Relaxed crystal structures

YN (P63/mmc), relaxed in HSE06:
{"group": "P6_3/mmc", "cell": {"a": 4.009, "c": 4.887}, "sites": [["Y", "2c", "1/3", "2/3", 0.25], ["N", "2d", "1/3", "2/3", 0.75]]}

YN (P63/mmc), relaxed in HSE06:
{"group": "P6_3/mmc", "cell": {"a": 3.393, "c": 5.957}, "sites": [["Y", "2a", 0, 0, 0], ["N", "2c", "1/3", "2/3", 0.25]]}

YN (P63/mmc), relaxed in HSE06:
{"group": "P6_3/mmc", "cell": {"a": 3.367, "c": 5.868}, "sites": [["Y", "2c", "1/3", "2/3", 0.25], ["N", "2a", 0, 0, 0]]}
